Relaxed structures from a DFT study of TaCp adsorbed on Si-terminated TaSi2(10-12)

They can include metastable forms and reference structures, such as a clean host or a free molecule. Learned potentials proposed many of the starting structures, and made any amorphous part.

A slab (C5H5Si60Ta28), relaxed in rev-vdW-DF2 with the first 45 atoms held:
98
Lattice="14.3049 0 0 -4.6427 10.6756 0 0 0 25" pbc="T T F"
Si 10.787 1.638 6
Si 6.519 2.264 6.038
Si -0.298 5.197 6
Si 9.74 5.822 6.038
Si 2.923 8.755 6
Si -1.344 9.381 6.038
Si 13.721 0.529 6.488
Si 2.636 4.087 6.488
Si 5.857 7.646 6.488
Ta 8.317 0.564 6.88
Si 4.068 1.101 6.86
Ta 11.538 4.123 6.88
Si 7.289 4.66 6.86
Ta 0.454 7.681 6.88
Si 10.509 8.218 6.86
Ta 0.257 3.004 7.31
Ta 3.478 6.563 7.31
Ta 6.698 10.121 7.31
Ta 1.67 0.107 7.74
Ta 4.891 3.665 7.74
Ta 8.112 7.224 7.74
Si 9.069 3.049 7.759
Si -2.015 6.607 7.759
Si 1.205 10.166 7.759
Si 12.182 1.921 8.132
Si 1.098 5.48 8.132
Si 4.319 9.038 8.132
Si 6.761 2.045 8.581
Si 2.493 2.671 8.62
Si 9.981 5.604 8.581
Si 5.714 6.229 8.62
Si -1.103 9.162 8.581
Si 8.935 9.788 8.62
Si 9.695 0.936 9.069
Si -1.389 4.494 9.069
Si 1.831 8.053 9.069
Si 0.042 1.508 9.442
Si 3.263 5.067 9.442
Si 6.483 8.625 9.442
Ta 4.291 0.971 9.461
Ta 7.512 4.53 9.461
Ta 10.733 8.088 9.461
Ta 10.536 3.411 9.891
Ta -0.548 6.97 9.891
Ta 2.672 10.528 9.891
Ta 11.946 0.516 10.313
Si 5.049 3.438 10.309
Ta 0.862 4.085 10.315
Si 8.273 6.994 10.307
Ta 4.091 7.609 10.298
Si -2.823 10.557 10.31
Si 8.179 2.325 10.714
Si 11.403 5.881 10.705
Si 0.299 9.43 10.702
Si 12.777 3.09 11.178
Si 5.94 6.002 11.225
Si 1.689 6.614 11.161
Si 4.925 10.195 11.151
Si 2.693 2.462 11.268
Si 9.145 9.577 11.266
Si 5.659 1.354 11.71
Si 8.861 4.909 11.723
Si -2.224 8.473 11.711
Ta 0.284 1.409 12.031
Ta 3.531 4.973 12.027
Ta 6.736 8.516 12.01
Si 2.493 9.001 11.982
Si 10.381 1.928 12.214
Si -0.69 5.492 12.242
Ta 3.316 0.233 12.397
Ta 6.533 3.785 12.393
Ta 9.761 7.344 12.388
Ta 7.9 0.865 12.843
Ta 11.119 4.472 12.846
Si 12.194 0.319 12.944
Si 1.142 3.892 12.948
Ta 0.046 8.04 12.863
Si 4.383 7.414 12.974
Si 4.166 2.67 13.237
Si 7.332 6.236 13.229
Si -3.704 9.789 13.248
Si 12.814 2.71 13.59
Si 8.847 3.296 13.633
Si 1.956 6.47 13.577
Si -2.229 6.878 13.634
Si 5.028 9.778 13.553
Si 0.852 10.414 13.686
Ta 2.752 8.931 14.562
H 3.243 6.452 16.387
H 5.17 8.343 16.418
C 3.08 7.524 16.475
C 4.1 8.524 16.491
H 0.848 7.692 16.693
C 1.822 8.175 16.668
C 3.466 9.79 16.689
H 8.608 0.078 16.751
C 2.063 9.568 16.801
H 1.307 10.335 16.951

A slab (C5H5Si60Ta28), relaxed in rev-vdW-DF2 with the first 45 atoms held:
98
Lattice="14.3049 0 0 -4.6427 10.6756 0 0 0 25" pbc="T T F"
Si 10.787 1.638 6
Si 6.519 2.264 6.038
Si -0.298 5.197 6
Si 9.74 5.822 6.038
Si 2.923 8.755 6
Si -1.344 9.381 6.038
Si 13.721 0.529 6.488
Si 2.636 4.087 6.488
Si 5.857 7.646 6.488
Ta 8.317 0.564 6.88
Si 4.068 1.101 6.86
Ta 11.538 4.123 6.88
Si 7.289 4.66 6.86
Ta 0.454 7.681 6.88
Si 10.509 8.218 6.86
Ta 0.257 3.004 7.31
Ta 3.478 6.563 7.31
Ta 6.698 10.121 7.31
Ta 1.67 0.107 7.74
Ta 4.891 3.665 7.74
Ta 8.112 7.224 7.74
Si 9.069 3.049 7.759
Si -2.015 6.607 7.759
Si 1.205 10.166 7.759
Si 12.182 1.921 8.132
Si 1.098 5.48 8.132
Si 4.319 9.038 8.132
Si 6.761 2.045 8.581
Si 2.493 2.671 8.62
Si 9.981 5.604 8.581
Si 5.714 6.229 8.62
Si -1.103 9.162 8.581
Si 8.935 9.788 8.62
Si 9.695 0.936 9.069
Si -1.389 4.494 9.069
Si 1.831 8.053 9.069
Si 0.042 1.508 9.442
Si 3.263 5.067 9.442
Si 6.483 8.625 9.442
Ta 4.291 0.971 9.461
Ta 7.512 4.53 9.461
Ta 10.733 8.088 9.461
Ta 10.536 3.411 9.891
Ta -0.548 6.97 9.891
Ta 2.672 10.528 9.891
Ta 11.946 0.527 10.315
Si 5.052 3.435 10.307
Ta 0.871 4.05 10.298
Si 8.261 6.998 10.31
Ta 4.082 7.633 10.313
Si -2.815 10.555 10.309
Si 8.183 2.322 10.705
Si 11.383 5.872 10.702
Si 0.316 9.442 10.714
Si 2.719 2.443 11.225
Si 12.774 3.056 11.16
Si 1.704 6.636 11.151
Si 4.914 10.206 11.178
Si 5.924 6.019 11.265
Si 9.135 9.579 11.268
Si 5.641 1.35 11.723
Si 8.86 4.914 11.712
Si -2.205 8.471 11.71
Ta 0.31 1.414 12.027
Ta 3.515 4.957 12.01
Si -0.728 5.442 11.982
Ta 6.725 8.526 12.031
Si 10.394 1.934 12.241
Si 2.518 9.045 12.213
Ta 3.312 0.226 12.393
Ta 6.54 3.785 12.388
Ta 9.758 7.35 12.397
Ta 7.898 0.913 12.846
Ta 0.036 7.981 12.843
Si 12.226 0.333 12.948
Ta 11.13 4.482 12.862
Si 4.33 7.436 12.944
Si 1.161 3.856 12.974
Si 4.111 2.677 13.23
Si 7.379 6.23 13.249
Si -3.697 9.787 13.237
Si 13.038 2.909 13.577
Si 8.855 3.319 13.634
Si 1.808 6.221 13.553
Si 4.95 9.826 13.59
Si 0.983 10.412 13.633
Si -2.37 6.856 13.686
Ta -0.467 5.378 14.561
H 0.282 2.956 16.373
H 1.982 5.053 16.44
C 0 4.002 16.473
C 0.898 5.112 16.5
H 12.069 3.913 16.68
C -1.324 4.504 16.661
C 0.122 6.298 16.691
C -1.248 5.914 16.795
H 0.507 7.311 16.76
H -2.089 6.586 16.944

A slab (C5H5Si60Ta28), relaxed in rev-vdW-DF2 with the first 45 atoms held:
98
Lattice="14.3049 0 0 -4.6427 10.6756 0 0 0 25" pbc="T T F"
Si 10.787 1.638 6
Si 6.519 2.264 6.038
Si -0.298 5.197 6
Si 9.74 5.822 6.038
Si 2.923 8.755 6
Si -1.344 9.381 6.038
Si 13.721 0.529 6.488
Si 2.636 4.087 6.488
Si 5.857 7.646 6.488
Ta 8.317 0.564 6.88
Si 4.068 1.101 6.86
Ta 11.538 4.123 6.88
Si 7.289 4.66 6.86
Ta 0.454 7.681 6.88
Si 10.509 8.218 6.86
Ta 0.257 3.004 7.31
Ta 3.478 6.563 7.31
Ta 6.698 10.121 7.31
Ta 1.67 0.107 7.74
Ta 4.891 3.665 7.74
Ta 8.112 7.224 7.74
Si 9.069 3.049 7.759
Si -2.015 6.607 7.759
Si 1.205 10.166 7.759
Si 12.182 1.921 8.132
Si 1.098 5.48 8.132
Si 4.319 9.038 8.132
Si 6.761 2.045 8.581
Si 2.493 2.671 8.62
Si 9.981 5.604 8.581
Si 5.714 6.229 8.62
Si -1.103 9.162 8.581
Si 8.935 9.788 8.62
Si 9.695 0.936 9.069
Si -1.389 4.494 9.069
Si 1.831 8.053 9.069
Si 0.042 1.508 9.442
Si 3.263 5.067 9.442
Si 6.483 8.625 9.442
Ta 4.291 0.971 9.461
Ta 7.512 4.53 9.461
Ta 10.733 8.088 9.461
Ta 10.536 3.411 9.891
Ta -0.548 6.97 9.891
Ta 2.672 10.528 9.891
Ta 11.946 0.516 10.313
Si 5.049 3.438 10.309
Ta 0.862 4.085 10.315
Si 8.273 6.994 10.307
Ta 4.091 7.609 10.298
Si -2.823 10.557 10.31
Si 8.179 2.325 10.714
Si 11.403 5.881 10.705
Si 0.298 9.43 10.702
Si 12.777 3.089 11.178
Si 5.94 6.002 11.225
Si 1.689 6.615 11.161
Si 4.925 10.194 11.15
Si 2.693 2.462 11.268
Si 9.145 9.577 11.265
Si 5.659 1.354 11.71
Si 8.862 4.909 11.723
Si -2.224 8.473 11.712
Ta 0.284 1.409 12.031
Ta 3.531 4.973 12.027
Ta 6.736 8.516 12.01
Si 2.492 9.001 11.982
Si 10.381 1.928 12.213
Si -0.689 5.492 12.242
Ta 3.316 0.233 12.397
Ta 6.533 3.785 12.393
Ta 9.761 7.344 12.388
Ta 7.9 0.864 12.843
Ta 11.119 4.472 12.846
Si 12.194 0.319 12.944
Si 1.142 3.891 12.948
Ta 0.046 8.04 12.863
Si 4.383 7.415 12.974
Si 4.166 2.67 13.237
Si 7.332 6.235 13.23
Si -3.705 9.789 13.248
Si 12.814 2.709 13.59
Si 8.847 3.295 13.633
Si 1.955 6.469 13.577
Si -2.229 6.877 13.634
Si 5.03 9.781 13.553
Si 0.851 10.415 13.686
Ta 2.756 8.94 14.562
H 3.526 6.522 16.373
H 5.21 8.631 16.441
C 3.236 7.565 16.474
C 4.126 8.681 16.5
H 1.001 7.459 16.681
C 1.908 8.057 16.662
C 3.341 9.862 16.69
H 8.362 0.203 16.759
C 1.974 9.469 16.794
H 1.128 10.134 16.944

A slab (C5H5Si60Ta28), relaxed in rev-vdW-DF2 with the first 45 atoms held:
98
Lattice="14.3049 0 0 -4.6427 10.6756 0 0 0 25" pbc="T T F"
Si 10.787 1.638 6
Si 6.519 2.264 6.038
Si -0.298 5.197 6
Si 9.74 5.822 6.038
Si 2.923 8.755 6
Si -1.344 9.381 6.038
Si 13.721 0.529 6.488
Si 2.636 4.087 6.488
Si 5.857 7.646 6.488
Ta 8.317 0.564 6.88
Si 4.068 1.101 6.86
Ta 11.538 4.123 6.88
Si 7.289 4.66 6.86
Ta 0.454 7.681 6.88
Si 10.509 8.218 6.86
Ta 0.257 3.004 7.31
Ta 3.478 6.563 7.31
Ta 6.698 10.121 7.31
Ta 1.67 0.107 7.74
Ta 4.891 3.665 7.74
Ta 8.112 7.224 7.74
Si 9.069 3.049 7.759
Si -2.015 6.607 7.759
Si 1.205 10.166 7.759
Si 12.182 1.921 8.132
Si 1.098 5.48 8.132
Si 4.319 9.038 8.132
Si 6.761 2.045 8.581
Si 2.493 2.671 8.62
Si 9.981 5.604 8.581
Si 5.714 6.229 8.62
Si -1.103 9.162 8.581
Si 8.935 9.788 8.62
Si 9.695 0.936 9.069
Si -1.389 4.494 9.069
Si 1.831 8.053 9.069
Si 0.042 1.508 9.442
Si 3.263 5.067 9.442
Si 6.483 8.625 9.442
Ta 4.291 0.971 9.461
Ta 7.512 4.53 9.461
Ta 10.733 8.088 9.461
Ta 10.536 3.411 9.891
Ta -0.548 6.97 9.891
Ta 2.672 10.528 9.891
Ta 11.951 0.508 10.345
Si 5.055 3.446 10.321
Ta 0.868 4.067 10.299
Si 8.254 7.003 10.32
Ta 4.072 7.621 10.282
Si -2.799 10.566 10.308
Si 8.183 2.328 10.713
Si 11.412 5.88 10.688
Si 0.308 9.441 10.698
Si 12.775 3.08 11.175
Si 1.687 6.633 11.163
Si 9.161 9.562 11.202
Si 4.906 10.225 11.199
Si 2.723 2.465 11.256
Si 5.935 6.039 11.31
Si 5.651 1.369 11.729
Si 8.862 4.929 11.728
Si -2.244 8.493 11.772
Ta 0.317 1.435 11.997
Ta 3.51 4.97 12.026
Ta 6.688 8.518 11.972
Si 10.416 1.904 12.23
Si -0.68 5.485 12.19
Si 2.511 9.049 12.171
Ta 3.311 0.232 12.408
Ta 6.545 3.801 12.414
Ta 9.787 7.327 12.393
Ta 11.144 4.461 12.829
Ta 0.042 8.033 12.839
Ta 7.925 0.899 12.854
Si 1.114 3.835 12.941
Si 4.265 7.395 12.905
Si 12.376 0.264 13.042
Si 4.148 2.671 13.252
Si -3.881 9.833 13.282
Si 7.419 6.298 13.366
Si 12.796 2.651 13.585
Si 8.882 3.299 13.623
Si 1.661 6.191 13.567
Si -2.189 6.824 13.62
Si 4.922 9.67 13.617
Si 1.002 10.425 13.615
Ta 8.147 8.665 14.338
H -3.9 9.649 16.322
H 12.726 0.355 16.403
H 9.825 7.011 16.384
C 9.105 7.825 16.396
C 9.407 9.218 16.357
C 8.186 9.948 16.398
H 7.134 6.756 16.547
C 7.684 7.69 16.47
C 7.119 8.999 16.47
H 6.059 9.237 16.529
